Relaxed structures: MoTeSe on WTe2

In the stack, the two sheets are strained by up to about 3% to share a cell.

The stack (Mo13Se13Te37W12), relaxed in r2SCAN+rVV10:
75
Lattice="12.3069 0 0 6.1535 10.6581 0 0 0 24.7334" pbc="T T F"
Te 2.051 0 7.003
Te 8.205 0 7.003
Te 5.128 1.777 7.004
Te 11.281 1.777 7.003
Te 2.052 3.552 7.003
Te 8.204 3.553 7.004
Te 5.128 5.329 7.004
Te 11.282 5.329 7.004
Te 8.204 7.105 7.004
Te 14.358 7.105 7.004
Te 5.127 8.881 7.003
Te 11.281 8.882 7.004
W 6.152 -0.001 8.798
W 3.078 1.775 8.798
W 9.228 1.778 8.797
W 6.153 3.553 8.8
W 12.309 3.555 8.797
W 3.078 5.33 8.799
W 9.231 5.33 8.799
W 6.153 7.104 8.8
W 12.308 7.107 8.798
W 9.231 8.879 8.798
W 15.381 8.882 8.798
W 6.153 10.657 8.796
Te 8.201 0.004 10.595
Te 5.129 1.773 10.598
Te 11.282 1.78 10.585
Te 2.056 3.549 10.592
Te 8.206 3.558 10.597
Te 5.127 5.328 10.6
Te 11.287 5.332 10.595
Te 8.203 7.105 10.598
Te 14.357 7.107 10.599
Te 11.281 8.88 10.599
Te 17.427 8.882 10.592
Te 8.204 10.651 10.59
Se 2.205 0.723 14.278
Se 11.196 1.533 14.283
Se 7.881 2.352 14.269
Se 4.569 3.18 14.267
Se 13.558 3.999 14.275
Se 10.244 4.813 14.27
Se 6.937 5.635 14.265
Se 15.932 6.455 14.267
Se 12.615 7.275 14.265
Se 9.305 8.098 14.267
Se 5.997 8.914 14.275
Se 14.987 9.73 14.272
Se 11.672 10.557 14.266
Mo 0.312 0.17 15.885
Mo 9.302 0.988 15.883
Mo 5.989 1.81 15.881
Mo 2.677 2.633 15.883
Mo 11.668 3.45 15.884
Mo 8.355 4.268 15.881
Mo 5.044 5.09 15.881
Mo 14.037 5.911 15.881
Mo 10.723 6.729 15.88
Mo 7.413 7.547 15.882
Mo 16.405 8.367 15.882
Mo 13.09 9.188 15.879
Mo 9.778 10.009 15.881
Te 2.204 0.717 17.739
Te 11.197 1.536 17.739
Te 7.883 2.356 17.738
Te 4.57 3.176 17.737
Te 13.563 3.997 17.738
Te 10.25 4.816 17.738
Te 6.937 5.635 17.737
Te 15.93 6.456 17.737
Te 12.617 7.275 17.737
Te 9.304 8.095 17.737
Te 5.991 8.915 17.738
Te 14.983 9.735 17.738
Te 11.67 10.554 17.737
